Relaxed structures: P-3m1 MgI2(0001) on Pnma SnSe(100)

4 cells of MgI2(0001) on 3 of SnSe(100), with [11-20] along [010]; the film is strained by −1.0% and −4.0% in the plane and +1.6% along its normal. The learned potential PET-MAD placed the film on the substrate, for up to three pairs of terminations. DFT then relaxed up to 6 Å on each side of the interface, with the rest of the substrate held and the rest of the film rigid, and the same atoms of each slab alone.

The interface (24 I, 12 Mg, 24 Se and 24 Sn atoms), relaxed in r2SCAN+rVV10:
84
Lattice="4.1122 0 0 0 13.8242 0 0 0 56" pbc="T T F"
Sn 3.068 4.126 7.454
Sn 3.068 8.734 7.454
Sn 3.068 13.342 7.454
Se 1.012 2.27 7.759
Se 1.012 6.878 7.759
Se 1.012 11.486 7.759
Se 3.067 4.575 10.156
Se 3.067 9.184 10.156
Se 3.067 13.792 10.156
Sn 1.01 1.81 10.459
Sn 1.01 6.418 10.459
Sn 1.01 11.026 10.459
Sn 3.084 2.869 13.218
Sn 3.084 7.477 13.218
Sn 3.084 12.085 13.218
Se 1.028 0.089 13.554
Se 1.028 4.697 13.554
Se 1.028 9.305 13.554
Se 3.084 2.393 15.943
Se 3.084 7.001 15.943
Se 3.084 11.609 15.943
Sn 1.028 0.565 16.279
Sn 1.028 5.173 16.279
Sn 1.028 9.781 16.279
Sn 3.084 4.043 18.961
Sn 3.084 8.651 18.961
Sn 3.084 13.259 18.961
Se 1.028 2.216 19.297
Se 1.028 6.824 19.297
Se 1.028 11.432 19.297
Se 3.084 4.519 21.686
Se 3.084 9.128 21.686
Se 3.084 13.736 21.686
Sn 1.028 1.739 22.022
Sn 1.028 6.347 22.022
Sn 1.028 10.955 22.022
Sn 3.092 7.411 24.712
Sn 3.091 2.791 24.821
Sn 3.093 12.038 24.801
Se 1.036 9.271 24.968
Se 1.037 0.066 25.118
Se 1.035 4.648 25.098
Se 3.092 6.996 27.429
Se 3.093 2.363 27.538
Se 3.094 11.551 27.495
Sn 1.039 9.666 27.656
Sn 1.037 0.498 27.805
Sn 1.035 5.143 27.76
I 1.038 2.805 31.276
I 3.095 6.278 31.318
I 3.097 13.164 31.315
I 1.042 9.737 31.394
Mg 1.041 0.501 32.999
Mg 3.094 3.944 32.984
Mg 1.039 7.398 33.051
Mg 3.098 10.884 33.083
I 3.097 1.644 34.703
I 1.038 5.074 34.712
I 3.096 8.542 34.757
I 1.042 12.033 34.761
I 1.042 2.754 38.298
I 3.098 6.21 38.298
I 1.042 9.666 38.298
I 3.098 13.122 38.298
Mg 1.042 0.442 39.999
Mg 3.098 3.898 39.999
Mg 1.042 7.354 39.999
Mg 3.098 10.811 39.999
I 3.098 1.59 41.698
I 1.042 5.046 41.698
I 3.098 8.502 41.698
I 1.042 11.958 41.698
I 1.037 2.732 45.227
I 3.093 6.188 45.227
I 1.037 9.644 45.227
I 3.093 13.1 45.227
Mg 1.036 0.419 46.92
Mg 3.092 3.875 46.92
Mg 1.036 7.331 46.92
Mg 3.092 10.787 46.92
I 3.093 1.564 48.609
I 1.037 5.02 48.609
I 3.093 8.476 48.609
I 1.037 11.932 48.609

The strained slab of P-3m1 MgI2(0001) alone (24 I and 12 Mg atoms), relaxed in r2SCAN+rVV10:
36
Lattice="4.1122 0 0 0 13.8242 0 0 0 30.24" pbc="T T F"
I 1.039 2.799 6.511
I 3.096 6.256 6.51
I 1.04 9.712 6.51
I 3.095 13.165 6.507
Mg 1.039 0.488 8.201
Mg 3.096 3.947 8.204
Mg 1.04 7.402 8.204
Mg 3.097 10.859 8.204
I 3.095 1.629 9.894
I 1.04 5.088 9.898
I 3.096 8.544 9.896
I 1.04 12 9.899
I 1.043 2.757 13.422
I 3.099 6.213 13.422
I 1.043 9.669 13.422
I 3.099 13.125 13.422
Mg 1.044 0.446 15.122
Mg 3.1 3.902 15.122
Mg 1.044 7.358 15.122
Mg 3.1 10.814 15.122
I 3.099 1.593 16.821
I 1.043 5.049 16.821
I 3.099 8.505 16.821
I 1.043 11.961 16.821
I 1.038 2.735 20.35
I 3.094 6.191 20.35
I 1.038 9.647 20.35
I 3.094 13.103 20.35
Mg 1.037 0.423 22.044
Mg 3.093 3.879 22.044
Mg 1.037 7.335 22.044
Mg 3.093 10.791 22.044
I 3.095 1.567 23.733
I 1.039 5.024 23.733
I 3.095 8.48 23.733
I 1.039 11.936 23.733
